Relaxed structures: bilayer YCI

The layers stand free in vacuum.

One layer alone (2 C, 2 I and 2 Y atoms), relaxed in r2SCAN+rVV10:
6
Lattice="3.8876 0.0019 0 -1.9421 3.6202 0 0 0 32.4" pbc="T T F"
I 1.945 2.748 17.953
Y 0.001 1.575 20.048
C 1.945 0.04 21.1
C 1.944 1.187 21.76
Y 1.947 3.274 22.813
I 0.003 2.101 24.908
